Relaxed point defects in Zn2CuGaTe4 (I-4)

Each is one defect in a periodic cell, named by the atoms that it adds and removes. Nearby atoms may have rearranged, and its site needn't be the most stable one. Unless it was free, the lattice is the bulk crystal's, which may come from another functional.

One Te vacancy (Cu6Ga6Te23Zn12, charge +2), relaxed in r2SCAN+rVV10:
47
Lattice="3.0173 -9.0518 -6.0386 3.0173 9.0518 -6.0386 9.0518 -3.0173 6.0386" pbc="T T T"
Zn 6.02 -3.104 -9.035
Te 4.584 -1.462 -7.567
Te 7.521 -4.585 -7.498
Te 4.545 4.595 -7.461
Te 10.606 -1.473 -7.438
Cu 6.021 -6.064 -6.077
Zn 3.048 -2.991 -6.078
Zn 9.023 -3.057 -6.03
Cu 5.738 -0.282 -5.718
Te 7.523 -7.503 -4.609
Te 4.592 -4.557 -4.603
Te 10.591 -4.557 -4.575
Te 13.519 -1.531 -4.595
Te 4.547 1.546 -4.573
Te 4.473 7.489 -4.585
Te 7.544 -1.495 -4.54
Te 10.621 1.457 -4.54
Te 7.449 4.619 -4.531
Ga 6.38 -9.438 -3.376
Zn 2.656 -5.687 -3.349
Zn 3.015 0.002 -3.063
Zn 9.102 -6.074 -3.022
Ga 6.005 -3.004 -3.007
Ga 12.026 -3.02 -3.005
Zn 9.048 0.005 -2.983
Ga 6.05 2.993 -2.986
Te 10.572 -7.585 -1.485
Te 7.567 -4.518 -1.527
Te 10.517 -1.555 -1.457
Te 4.495 -1.516 -1.488
Te 1.551 1.542 -1.514
Te 7.602 1.56 -1.46
Te 10.525 4.495 -1.463
Cu 9.101 -9.011 -0.003
Cu 9.029 -3.051 -0.014
Cu 3.021 -2.95 -0.016
Zn 6.081 -0.013 -0.039
Zn 12.027 0.005 -0.015
Cu 9.056 3.038 0.01
Zn 6.319 -5.698 0.363
Te 10.531 -4.507 1.441
Te 7.571 -1.558 1.453
Te 10.509 1.538 1.455
Ga 9.068 -5.996 3.04
Zn 6.058 -3.002 3.049
Ga 9.05 -0.022 2.986
Zn 9.064 -2.979 5.958

One Te vacancy (Cu6Ga6Te23Zn12, charge -2), relaxed in r2SCAN+rVV10:
47
Lattice="3.0173 -9.0518 -6.0386 3.0173 9.0518 -6.0386 9.0518 -3.0173 6.0386" pbc="T T T"
Zn 6.07 -2.938 -9.162
Ga 8.717 0.101 -9.11
Te 4.62 4.431 -7.716
Te 10.576 -1.352 -7.597
Te 4.637 -1.33 -7.588
Te 7.481 -4.476 -7.522
Zn 7.59 1.273 -7.317
Cu 5.984 -5.95 -6.056
Zn 3.147 -2.967 -6.055
Zn 9.129 -2.939 -6.128
Zn 14.965 -2.971 -6.043
Cu 5.953 0.028 -5.857
Zn 8.717 2.879 -5.932
Te 4.543 7.473 -4.786
Te 7.437 -7.512 -4.621
Te 10.548 -4.511 -4.566
Te 7.555 -1.45 -4.587
Te 10.607 1.532 -4.623
Te 4.485 1.612 -4.578
Te 7.439 4.683 -4.568
Te 4.453 -4.61 -4.526
Te 13.672 -1.353 -4.495
Ga 5.983 -3.069 -3.133
Ga 12.102 -2.887 -3.146
Zn 2.956 0.033 -3.059
Zn 8.952 -6.024 -3.046
Zn 9.102 0.059 -3.048
Ga 6.005 3.122 -3.028
Te 4.491 -1.527 -1.568
Te 10.552 -7.498 -1.503
Te 7.39 -4.579 -1.46
Te 10.503 -1.545 -1.491
Te 1.495 1.584 -1.497
Te 7.546 1.589 -1.526
Te 10.498 4.522 -1.55
Cu 2.961 -3.077 -0.207
Cu 8.958 -3.057 -0.092
Zn 5.97 0.049 -0.059
Zn 12.045 0.146 -0.125
Cu 9.123 -9.066 -0.008
Cu 9.007 3.083 -0.033
Te 10.504 -4.474 1.4
Te 7.554 -1.493 1.394
Te 10.489 1.591 1.434
Ga 9.101 -6.054 3.032
Zn 6.011 -2.926 3.005
Ga 9.022 0.037 2.98

One Te vacancy (Cu6Ga6Te23Zn12, charge -3, atomic moments summing to 0.5 μB), relaxed in r2SCAN+rVV10:
47
Lattice="3.0173 -9.0518 -6.0386 3.0173 9.0518 -6.0386 9.0518 -3.0173 6.0386" pbc="T T T"
Zn 6.05 -2.932 -9.17
Ga 8.658 0.254 -9.019
Te 4.646 4.452 -7.671
Te 7.476 -4.499 -7.567
Te 4.515 -1.454 -7.58
Te 10.542 -1.333 -7.578
Zn 7.489 1.315 -7.162
Cu 5.995 -5.948 -6.057
Zn 9.078 -2.93 -6.145
Zn 8.838 2.948 -6.105
Zn 3.082 -3.046 -6.026
Zn 14.973 -2.992 -6.01
Cu 12.118 -0.053 -5.994
Cu 5.881 -0.014 -6
Te 4.561 7.503 -4.727
Te 7.469 -7.508 -4.638
Te 10.535 -4.507 -4.605
Te 7.484 -1.424 -4.648
Te 4.482 1.559 -4.601
Te 10.624 1.564 -4.624
Te 7.495 4.664 -4.591
Te 4.483 -4.616 -4.5
Te 13.681 -1.374 -4.458
Zn 8.978 -6.031 -3.072
Ga 6.041 -3.058 -3.129
Ga 12.098 -2.929 -3.148
Zn 9.083 0.06 -3.123
Ga 6.016 3.105 -3.09
Zn 2.98 0.042 -3.036
Ga 12.126 2.981 -2.982
Te 4.511 -1.528 -1.556
Te 7.559 1.587 -1.563
Te 10.505 -7.553 -1.496
Te 7.518 -4.518 -1.469
Te 10.511 -1.518 -1.532
Te 1.486 1.577 -1.477
Te 10.504 4.53 -1.541
Cu 2.98 -3.05 -0.15
Cu 9.022 -3.006 -0.054
Zn 5.996 0.062 -0.075
Zn 12.064 0.125 -0.121
Cu 9.006 3.078 -0.049
Te 10.518 -4.476 1.435
Te 7.548 -1.495 1.412
Te 10.482 1.574 1.423
Zn 5.972 -2.916 3.033
Ga 9.019 0.028 2.994

One Zn vacancy (Cu6Ga6Te24Zn11, charge -2), relaxed in r2SCAN+rVV10:
47
Lattice="3.0173 -9.0518 -6.0386 3.0173 9.0518 -6.0386 9.0518 -3.0173 6.0386" pbc="T T T"
Zn 6.118 -2.958 -9.133
Ga 9.026 -0.104 -9.096
Zn 5.936 2.947 -9.116
Te 7.5 -4.563 -7.518
Te 4.55 -1.481 -7.531
Te 10.62 -1.486 -7.506
Te 7.523 1.462 -7.542
Te 4.564 4.564 -7.526
Cu 5.994 -6.086 -6.104
Zn 9.07 -3.031 -6.052
Cu 6.032 0.001 -6.056
Cu 12.122 -0.042 -5.978
Zn 9.034 2.996 -6.046
Cu 5.994 6.069 -5.979
Te 13.624 -1.609 -4.666
Te 4.481 7.633 -4.671
Te 7.493 -7.524 -4.564
Te 4.55 -4.58 -4.578
Te 10.606 -4.549 -4.556
Te 7.502 -1.492 -4.57
Te 4.544 1.471 -4.567
Te 10.6 1.466 -4.582
Te 7.512 4.556 -4.564
Ga 12.114 -2.939 -3.056
Zn 9.058 -6.051 -3.026
Ga 6.002 -3.026 -3.023
Zn 9.056 0.001 -3.02
Zn 2.941 0.076 -2.958
Ga 6.024 3.016 -3.024
Ga 11.994 3.045 -2.97
Zn 9.118 5.935 -2.948
Te 10.544 -7.599 -1.48
Te 7.567 -4.49 -1.471
Te 4.483 -1.538 -1.468
Te 10.526 -1.544 -1.459
Te 7.579 1.556 -1.469
Te 1.41 1.451 -1.377
Te 10.673 4.578 -1.374
Cu 9.09 3.079 -0.065
Zn 12.064 -6.034 -0.009
Cu 9.042 -3.018 0.028
Zn 6.041 -0.004 0.013
Zn 12.067 0.031 -0.001
Te 10.523 -4.514 1.489
Te 7.573 -1.532 1.5
Te 10.522 1.565 1.462
Ga 9.145 -0.037 3.053

One Zn vacancy (Cu6Ga6Te24Zn11, charge -1, atomic moments summing to 0.7 μB), relaxed in r2SCAN+rVV10:
47
Lattice="3.0173 -9.0518 -6.0386 3.0173 9.0518 -6.0386 9.0518 -3.0173 6.0386" pbc="T T T"
Zn 6.081 -2.973 -9.11
Ga 9.031 -0.084 -9.091
Zn 5.988 2.969 -9.107
Te 7.494 -4.558 -7.518
Te 4.549 -1.478 -7.518
Te 10.612 -1.496 -7.51
Te 7.518 1.457 -7.529
Te 4.558 4.568 -7.529
Cu 5.991 -6.094 -6.115
Zn 9.035 3.002 -6.057
Zn 9.06 -3.031 -6.045
Cu 6.027 -0.001 -6.046
Cu 12.122 -0.038 -6.009
Cu 5.996 6.074 -6.005
Te 4.466 7.621 -4.65
Te 7.49 -7.523 -4.564
Te 4.564 -4.576 -4.587
Te 10.604 -4.559 -4.567
Te 13.618 -1.584 -4.631
Te 7.5 -1.49 -4.567
Te 4.54 1.472 -4.566
Te 10.607 1.456 -4.578
Te 7.507 4.57 -4.557
Zn 9.053 -6.053 -3.027
Ga 6.013 -3.034 -3.023
Ga 12.093 -2.975 -3.041
Zn 9.048 -0.005 -3.014
Zn 2.944 0.075 -2.958
Ga 6.013 3.013 -3.02
Ga 12.003 3.059 -2.983
Zn 9.131 5.951 -2.958
Te 10.559 -7.598 -1.491
Te 7.575 -4.492 -1.467
Te 4.498 -1.529 -1.475
Te 10.531 -1.545 -1.462
Te 7.579 1.559 -1.472
Te 1.406 1.445 -1.372
Te 10.668 4.575 -1.375
Cu 9.091 3.075 -0.068
Zn 12.062 -6.037 -0.007
Cu 9.045 -3.018 0.024
Zn 6.047 0.002 0.014
Zn 12.067 0.026 -0.001
Te 10.528 -4.506 1.486
Te 7.578 -1.533 1.491
Te 10.517 1.562 1.457
Ga 9.149 -0.053 3.045

One Ga vacancy (Cu6Ga5Te24Zn12, charge -3), relaxed in r2SCAN+rVV10:
47
Lattice="3.0173 -9.0518 -6.0386 3.0173 9.0518 -6.0386 9.0518 -3.0173 6.0386" pbc="T T T"
Zn 6.09 -3.097 -8.952
Zn 6.034 3.028 -9.015
Te 7.606 -4.649 -7.609
Te 4.558 -1.466 -7.513
Te 10.586 -1.497 -7.51
Te 7.532 1.473 -7.486
Te 4.544 4.559 -7.465
Cu 6.07 -5.962 -6.08
Zn 8.907 -3.057 -6.106
Zn 3.022 -3.006 -6.04
Cu 5.962 0.05 -5.988
Cu 12.059 0.002 -6.04
Zn 8.991 3.134 -5.964
Zn 3.07 2.898 -5.947
Te 7.514 -7.53 -4.609
Te 4.555 -4.558 -4.56
Te 10.59 -4.55 -4.623
Te 7.504 -1.454 -4.56
Te 13.548 -1.484 -4.56
Te 10.566 1.473 -4.574
Te 4.557 7.507 -4.559
Te 4.668 1.597 -4.454
Te 7.403 4.451 -4.469
Zn 9.05 -6.033 -3.067
Zn 3.114 0.062 -3.128
Zn 8.972 5.96 -3.126
Ga 6.051 -9.049 -3.021
Ga 6.025 -2.985 -3.017
Ga 12.039 -3.04 -3.021
Ga 12.053 2.979 -3.007
Zn 8.972 0.07 -2.907
Te 7.466 1.644 -1.581
Te 10.541 -7.581 -1.488
Te 7.575 -4.496 -1.494
Te 4.499 -1.525 -1.466
Te 10.533 -1.539 -1.482
Te 1.562 1.537 -1.47
Te 10.517 4.481 -1.476
Zn 6.167 0.046 -0.084
Cu 3.091 -3.039 0.045
Cu 9.053 -3.019 0
Zn 0.012 -0.016 -0.019
Cu 9.02 2.926 -0.047
Te 10.519 -4.514 1.492
Te 7.573 -1.547 1.49
Te 10.544 1.539 1.472
Ga 9.088 -0.015 3.001

One Ga vacancy (Cu6Ga5Te24Zn12, charge -2, atomic moments summing to 0.7 μB), relaxed in r2SCAN+rVV10:
47
Lattice="3.0173 -9.0518 -6.0386 3.0173 9.0518 -6.0386 9.0518 -3.0173 6.0386" pbc="T T T"
Zn 6.088 -3.094 -9.002
Zn 6.033 3.023 -9.019
Te 7.571 -4.657 -7.57
Te 4.567 -1.464 -7.512
Te 10.592 -1.497 -7.513
Te 7.536 1.484 -7.484
Te 4.557 4.56 -7.468
Cu 6.05 -5.986 -6.062
Zn 8.944 -3.053 -6.111
Cu 12.057 0.002 -6.04
Cu 5.965 0.053 -5.997
Zn 3.084 2.891 -5.983
Zn 8.984 3.151 -5.962
Te 7.51 -7.532 -4.596
Te 4.554 -4.554 -4.563
Te 10.593 -4.541 -4.601
Te 7.493 -1.452 -4.572
Te 13.55 -1.48 -4.564
Te 10.568 1.485 -4.581
Te 4.567 7.499 -4.562
Te 4.664 1.597 -4.44
Te 7.387 4.438 -4.436
Zn 9.046 -6.033 -3.054
Zn 3.099 0.05 -3.126
Zn 8.974 5.961 -3.134
Ga 6.045 -9.054 -3.014
Ga 6.028 -2.992 -3.011
Ga 12.046 -3.021 -3.022
Zn 8.983 0.075 -2.954
Ga 12.059 2.98 -3.004
Te 10.539 -7.582 -1.489
Te 7.574 -4.491 -1.488
Te 4.498 -1.525 -1.473
Te 10.519 -1.531 -1.486
Te 1.554 1.531 -1.48
Te 7.503 1.643 -1.536
Te 10.524 4.49 -1.48
Zn 6.137 0.042 -0.078
Zn 12.072 -6.026 -0.008
Cu 3.108 -3.051 0.049
Cu 9.055 -3.017 0.001
Zn 0.01 -0.018 -0.014
Cu 9.036 2.956 -0.023
Te 10.52 -4.515 1.481
Te 7.567 -1.545 1.472
Te 10.548 1.517 1.461
Ga 9.066 -0.025 3.003

One interstitial Te atom (Cu6Ga6Te25Zn12, charge -2), loosely relaxed in r2SCAN+rVV10:
49
Lattice="3.0173 -9.0518 -6.0386 3.0173 9.0518 -6.0386 9.0518 -3.0173 6.0386" pbc="T T T"
Zn 5.57 -2.676 -9.283
Zn 6.027 3.01 -9.015
Te 6.843 -4.41 -7.927
Te 10.481 -1.457 -7.592
Te 7.543 1.475 -7.497
Te 4.531 4.541 -7.473
Te 4.71 -1.34 -7.217
Zn 8.594 -3.046 -6.63
Cu 5.939 -5.967 -6.108
Zn 3.047 -3.025 -6.053
Zn 14.98 -3.038 -6.058
Cu 12.009 -0.141 -6.017
Zn 8.972 3.04 -5.966
Cu 5.97 6.032 -5.997
Cu 6.264 0.055 -5.77
Zn 3.085 3.091 -5.808
Te 7.625 -7.345 -4.695
Te 7.667 -1.724 -4.63
Te 10.633 1.481 -4.613
Te 4.51 7.593 -4.589
Te 4.535 -4.563 -4.508
Te 13.505 -1.5 -4.467
Te 4.644 1.516 -4.458
Te 7.4 4.518 -4.526
Te 11.067 -4.659 -3.773
Ga 6.107 -8.902 -3.156
Zn 9.393 -0.375 -3.226
Ga 6.042 -3.02 -2.994
Zn 3.042 0.014 -3.016
Zn 8.951 5.98 -3.017
Zn 9.08 -6.011 -2.843
Ga 5.979 3.077 -2.707
Ga 12.229 -2.807 -2.548
Te 7.619 0.911 -1.954
Te 1.466 1.51 -1.483
Te 10.493 4.411 -1.523
Te 10.528 -7.702 -1.351
Te 7.529 -4.473 -1.378
Te 4.453 -1.582 -1.441
Te 10.566 -1.449 -1.21
Cu 9.031 2.513 -0.634
Te 6.854 3.819 -0.348
Zn 6.109 -0.019 -0.064
Cu 9.016 -3.012 0.085
Te 10.334 1.591 1.308
Te 10.554 -4.504 1.469
Te 7.511 -1.556 1.54
Ga 9.084 -6.048 3.012
Ga 9.028 0.023 3

One interstitial Te atom (Cu6Ga6Te25Zn12, charge -1, atomic moments summing to 0.6 μB), loosely relaxed in r2SCAN+rVV10:
49
Lattice="3.0173 -9.0518 -6.0386 3.0173 9.0518 -6.0386 9.0518 -3.0173 6.0386" pbc="T T T"
Zn 5.667 -2.758 -9.293
Zn 6.014 3.02 -9.028
Te 6.961 -4.439 -7.864
Te 10.484 -1.416 -7.619
Te 7.517 1.475 -7.516
Te 4.526 4.541 -7.488
Te 4.658 -1.396 -7.291
Zn 8.583 -2.879 -6.585
Te 9.86 -5.053 -6.232
Cu 5.945 -5.976 -6.1
Zn 3.019 -3.051 -6.033
Cu 11.974 -0.13 -6
Zn 8.978 3.037 -6.003
Cu 5.976 6.021 -6.011
Cu 6.181 0.052 -5.86
Zn 3.104 2.993 -5.903
Te 7.588 -7.364 -4.673
Te 7.585 -1.632 -4.597
Te 10.606 1.492 -4.608
Te 4.518 7.581 -4.609
Te 4.536 -4.566 -4.521
Te 13.513 -1.496 -4.514
Te 4.651 1.501 -4.467
Te 7.424 4.529 -4.537
Te 11.186 -4.902 -3.75
Ga 6.065 -8.904 -3.162
Zn 9.282 -0.269 -3.196
Ga 6.022 -3.029 -2.996
Zn 3.047 0.003 -3.025
Zn 8.96 5.997 -3.02
Zn 9.042 -6.087 -2.822
Ga 12.216 -2.835 -2.687
Ga 6.046 3.08 -2.736
Te 7.623 1.053 -1.788
Te 1.495 1.512 -1.491
Te 10.497 4.448 -1.512
Te 7.54 -4.475 -1.409
Te 4.459 -1.581 -1.441
Te 10.525 -7.742 -1.335
Te 10.543 -1.503 -1.31
Cu 9.059 2.639 -0.465
Zn 6.06 -0.031 -0.019
Zn 11.995 6.029 -0.036
Cu 9.022 -3.023 0.067
Te 10.429 1.497 1.326
Te 10.545 -4.509 1.469
Te 7.524 -1.563 1.523
Ga 9.067 -6.042 3.014
Ga 9.035 -0.003 3.006

Te in place of one Cu atom (Cu5Ga6Te25Zn12, charge +1), loosely relaxed in r2SCAN+rVV10:
48
Lattice="3.0173 -9.0518 -6.0386 3.0173 9.0518 -6.0386 9.0518 -3.0173 6.0386" pbc="T T T"
Zn 6.192 -3.039 -9.202
Te 4.325 -1.733 -7.803
Te 10.624 -1.447 -7.593
Te 7.543 1.428 -7.569
Te 4.62 4.597 -7.573
Te 7.514 -4.514 -7.505
Zn 9.158 -3.034 -6.19
Cu 6.048 -6.02 -6.061
Cu 12.048 -0.022 -6.051
Zn 9.028 2.943 -6.086
Zn 15.043 -3.023 -6.032
Te 5.452 -0.483 -5.453
Te 7.565 -7.471 -4.634
Te 4.59 -4.552 -4.596
Te 10.599 -4.528 -4.597
Te 13.571 -1.428 -4.589
Te 10.607 1.471 -4.589
Te 7.55 4.568 -4.624
Te 4.627 7.575 -4.635
Te 7.787 -1.729 -4.337
Te 4.205 1.832 -4.266
Ga 6.087 -8.968 -3.08
Ga 12.035 -2.902 -3.12
Zn 3.109 -6.051 -3.027
Zn 9.065 -6.02 -3.033
Ga 6.125 3.134 -2.983
Ga 6.037 -3.141 -2.922
Zn 2.907 -0.063 -2.885
Zn 9.155 0.091 -2.937
Te 10.482 -7.625 -1.505
Te 4.557 -1.535 -1.47
Te 7.587 1.574 -1.471
Te 10.54 4.502 -1.503
Te 7.611 -4.559 -1.403
Te 10.563 -1.549 -1.433
Te 1.483 1.569 -1.404
Zn 12.036 0.151 -0.147
Zn 11.977 -6.138 0.034
Cu 3.053 -2.997 -0.026
Cu 9.064 -3.03 0.004
Zn 6.077 0.011 -0.001
Cu 9.059 3.067 -0.021
Te 7.622 -1.52 1.443
Te 10.513 1.586 1.442
Te 10.533 -4.5 1.464
Ga 9.046 -6.032 2.992
Zn 6.074 -3.008 2.971
Ga 9.069 0.008 3.018

Te in place of one Cu atom (Cu5Ga6Te25Zn12, charge +2, atomic moments summing to 0.6 μB), loosely relaxed in r2SCAN+rVV10:
48
Lattice="3.0173 -9.0518 -6.0386 3.0173 9.0518 -6.0386 9.0518 -3.0173 6.0386" pbc="T T T"
Zn 6.05 -3.028 -9.065
Te 7.755 1.73 -7.872
Te 4.52 -1.492 -7.552
Te 7.484 -4.544 -7.466
Te 10.615 -1.476 -7.542
Te 4.554 4.577 -7.545
Zn 9.173 -3.118 -6.146
Cu 6.024 -6.057 -6.036
Te 6.474 0.417 -5.658
Te 7.534 -7.53 -4.632
Te 4.533 -4.558 -4.632
Te 10.607 -4.611 -4.562
Te 13.487 -1.523 -4.63
Te 10.575 1.424 -4.587
Te 7.471 4.527 -4.586
Te 4.525 7.471 -4.624
Te 7.753 -1.81 -4.327
Te 4.238 1.685 -4.347
Ga 6.119 -9.176 -3.176
Zn 2.855 -5.968 -3.18
Zn 9.028 -6.069 -3.026
Ga 12.032 -3.006 -3.039
Ga 12.019 2.99 -3.039
Zn 9.043 5.997 -3.047
Ga 5.931 -3.157 -2.927
Zn 2.871 -0.133 -2.918
Zn 9.115 0.017 -2.932
Ga 6.032 3.071 -2.943
Te 10.533 -7.577 -1.486
Te 4.501 -1.556 -1.454
Te 7.563 1.535 -1.48
Te 10.506 4.463 -1.496
Te 7.622 -4.489 -1.44
Te 10.554 -1.559 -1.421
Te 1.501 1.543 -1.442
Zn 11.982 0.133 -0.09
Cu 9.052 -9.04 -0.035
Zn 12.036 -6.02 -0.009
Cu 3.015 -3.033 -0.016
Cu 9.054 -2.997 0.025
Zn 6.073 -0.023 -0.015
Cu 9.045 3.002 -0.019
Zn 12.035 6.003 -0.032
Zn 6.106 -5.985 0.06
Te 10.476 -4.531 1.459
Te 7.564 -1.555 1.468
Te 10.483 1.561 1.496
Ga 9.027 -0.028 3.015

Cu in place of one Te atom (Cu7Ga6Te23Zn12, charge -1), relaxed in r2SCAN+rVV10:
48
Lattice="3.0173 -9.0518 -6.0386 3.0173 9.0518 -6.0386 9.0518 -3.0173 6.0386" pbc="T T T"
Zn 6.104 -2.902 -9.075
Te 10.484 -1.298 -7.677
Cu 7.323 1.183 -7.679
Te 4.642 4.411 -7.606
Te 7.535 -4.437 -7.456
Te 4.798 -1.219 -7.454
Cu 6.077 -5.994 -6.063
Zn 3.167 -2.898 -6.077
Zn 9.163 -2.875 -6.058
Zn 3.047 3.032 -6.03
Cu 6.316 0.358 -5.741
Zn 8.105 2.13 -5.647
Te 13.533 -1.48 -4.673
Te 4.609 7.471 -4.726
Te 7.596 -7.455 -4.64
Te 4.611 -4.533 -4.575
Te 10.559 1.456 -4.629
Te 7.504 4.511 -4.565
Te 10.622 -4.491 -4.549
Te 7.558 -1.48 -4.489
Te 4.506 1.54 -4.425
Ga 5.743 -8.717 -3.235
Zn 3.223 -6.264 -3.143
Ga 12.093 2.931 -3.073
Zn 9.01 -5.932 -2.984
Ga 6.142 -3.101 -2.952
Ga 12.129 -2.965 -3.006
Zn 2.981 -0.034 -2.958
Zn 9.146 -0.013 -2.964
Ga 6.014 3.113 -2.927
Te 10.521 4.461 -1.552
Te 10.619 -7.478 -1.495
Te 4.539 -1.581 -1.486
Te 7.596 1.56 -1.466
Te 10.536 -1.599 -1.394
Te 1.533 1.572 -1.446
Te 7.386 -4.709 -1.347
Cu 9.043 -9.006 -0.121
Cu 3.05 -3.131 -0.094
Cu 8.962 -3.147 -0.054
Zn 12.045 5.969 -0.063
Zn 6.062 -0.015 -0.023
Cu 9.062 3.053 0.015
Te 10.545 -4.511 1.458
Te 7.611 -1.543 1.456
Te 10.571 1.593 1.483
Zn 5.986 -2.967 3.001
Ga 9.08 0.026 3.001

Cu in place of one Te atom (Cu7Ga6Te23Zn12, charge -3), relaxed in r2SCAN+rVV10:
48
Lattice="3.0173 -9.0518 -6.0386 3.0173 9.0518 -6.0386 9.0518 -3.0173 6.0386" pbc="T T T"
Zn 6.174 -2.873 -9.131
Ga 8.752 0.169 -8.944
Te 10.68 -1.416 -7.668
Cu 7.038 1.056 -7.74
Te 4.562 4.505 -7.7
Te 7.571 -4.431 -7.475
Te 4.896 -1.128 -7.533
Zn 9.245 -2.888 -6.082
Zn 3.257 -2.796 -6.106
Zn 3.087 3.087 -6.081
Cu 6.103 -5.959 -6.026
Zn 7.95 2.026 -5.824
Cu 6.26 0.229 -5.677
Te 4.639 7.49 -4.781
Te 13.594 -1.351 -4.677
Te 10.505 1.541 -4.728
Te 7.522 4.487 -4.668
Te 4.604 -4.457 -4.596
Te 7.526 -7.486 -4.549
Te 10.658 -4.492 -4.518
Te 7.622 -1.517 -4.479
Te 4.501 1.555 -4.441
Ga 12.213 -2.877 -3.086
Zn 9.006 -5.936 -3
Ga 6.181 -3.106 -2.966
Zn 2.986 -0.005 -2.953
Zn 9.191 0.05 -3.035
Ga 6.055 3.137 -2.988
Zn 3.366 -6.167 -2.9
Te 10.662 -7.425 -1.494
Te 4.565 -1.564 -1.499
Te 10.586 -1.543 -1.458
Te 7.602 1.576 -1.491
Te 10.522 4.513 -1.535
Te 1.546 1.6 -1.429
Te 7.433 -4.674 -1.332
Cu 3.025 -3.131 -0.154
Cu 9.075 -8.955 -0.106
Cu 9.021 -3.075 -0.097
Zn 6.02 0.062 0.004
Cu 9.071 3.059 0.005
Zn 12.027 6.023 -0.016
Te 10.575 -4.457 1.43
Te 7.629 -1.505 1.417
Te 10.592 1.6 1.479
Ga 9.017 -6.066 2.93
Zn 6.026 -3.036 2.931
Ga 9.09 0.045 3.004

Cu in place of one Ga atom (Cu7Ga5Te24Zn12, charge -2), relaxed in r2SCAN+rVV10:
48
Lattice="3.0173 -9.0518 -6.0386 3.0173 9.0518 -6.0386 9.0518 -3.0173 6.0386" pbc="T T T"
Zn 6.08 -3.079 -8.988
Zn 6.03 3.02 -9.024
Te 7.56 -4.613 -7.544
Te 4.556 -1.477 -7.523
Te 10.591 -1.494 -7.511
Te 7.528 1.465 -7.5
Te 4.546 4.562 -7.479
Zn 8.966 -3.041 -6.079
Cu 6.042 -5.994 -6.05
Cu 5.999 0.01 -6.024
Cu 12.06 0.004 -6.041
Zn 3.053 2.944 -5.979
Zn 9.008 3.087 -5.998
Te 7.513 -7.522 -4.597
Te 4.545 -4.556 -4.556
Te 10.593 -4.551 -4.605
Te 7.504 -1.465 -4.564
Te 13.543 -1.48 -4.564
Te 10.564 1.471 -4.576
Te 4.555 7.507 -4.56
Te 4.614 1.517 -4.527
Te 7.454 4.515 -4.533
Zn 9.053 -6.033 -3.052
Zn 3.073 0.033 -3.088
Zn 9.007 5.982 -3.086
Ga 6.052 -9.054 -3.025
Ga 6.024 -2.996 -3.017
Ga 12.049 -3.032 -3.02
Cu 6.037 3.009 -3.013
Ga 12.052 2.986 -3.015
Zn 8.998 0.032 -2.95
Te 10.539 -7.583 -1.486
Te 7.574 -4.493 -1.489
Te 4.5 -1.522 -1.473
Te 10.535 -1.543 -1.476
Te 1.559 1.537 -1.468
Te 7.545 1.596 -1.508
Te 10.525 4.484 -1.473
Zn 6.114 0.032 -0.053
Zn 12.07 -6.028 -0.006
Cu 3.054 -3.015 0.014
Cu 9.05 -3.017 -0.001
Zn 0.005 -0.009 -0.011
Cu 9.055 2.974 -0.005
Te 10.515 -4.513 1.482
Te 7.576 -1.542 1.484
Te 10.552 1.534 1.479
Ga 9.082 -0.013 3.008

Cu in place of one Ga atom (Cu7Ga5Te24Zn12, charge -1, atomic moments summing to 0.8 μB), relaxed in r2SCAN+rVV10:
48
Lattice="3.0173 -9.0518 -6.0386 3.0173 9.0518 -6.0386 9.0518 -3.0173 6.0386" pbc="T T T"
Zn 6.085 -3.079 -9.016
Zn 6.03 3.014 -9.034
Te 7.555 -4.639 -7.521
Te 4.563 -1.479 -7.511
Te 10.597 -1.49 -7.507
Te 7.528 1.471 -7.499
Te 4.554 4.561 -7.489
Zn 8.998 -3.044 -6.085
Cu 6.031 -6.008 -6.039
Cu 6.01 0.009 -6.027
Cu 12.062 0.002 -6.037
Zn 3.042 2.957 -6.021
Te 7.504 -7.525 -4.587
Te 4.547 -4.553 -4.56
Te 10.596 -4.553 -4.584
Te 7.505 -1.466 -4.565
Te 13.543 -1.483 -4.562
Te 10.572 1.48 -4.576
Te 4.563 7.502 -4.557
Te 4.597 1.52 -4.533
Te 7.466 4.519 -4.531
Zn 3.062 0.024 -3.079
Zn 9.019 5.991 -3.078
Ga 6.051 -9.06 -3.016
Zn 9.045 -6.038 -3.041
Ga 6.027 -3.004 -3.013
Ga 12.051 -3.025 -3.018
Zn 9.003 0.058 -2.975
Cu 6.035 3.01 -3.037
Ga 12.058 2.994 -3.015
Te 10.534 -7.582 -1.483
Te 7.578 -4.487 -1.487
Te 4.507 -1.524 -1.476
Te 10.515 -1.538 -1.482
Te 1.553 1.53 -1.47
Te 7.538 1.618 -1.485
Te 10.527 4.484 -1.471
Zn 6.004 -5.969 0.023
Zn 12.065 -6.033 -0.006
Cu 3.053 -3.017 0.006
Cu 9.052 -3.018 0.004
Zn 6.098 0.032 -0.042
Cu 9.056 2.983 0.005
Zn 12.071 6.022 -0.008
Te 10.518 -4.512 1.477
Te 7.577 -1.537 1.472
Te 10.546 1.523 1.481
Ga 9.064 -0.02 3.02
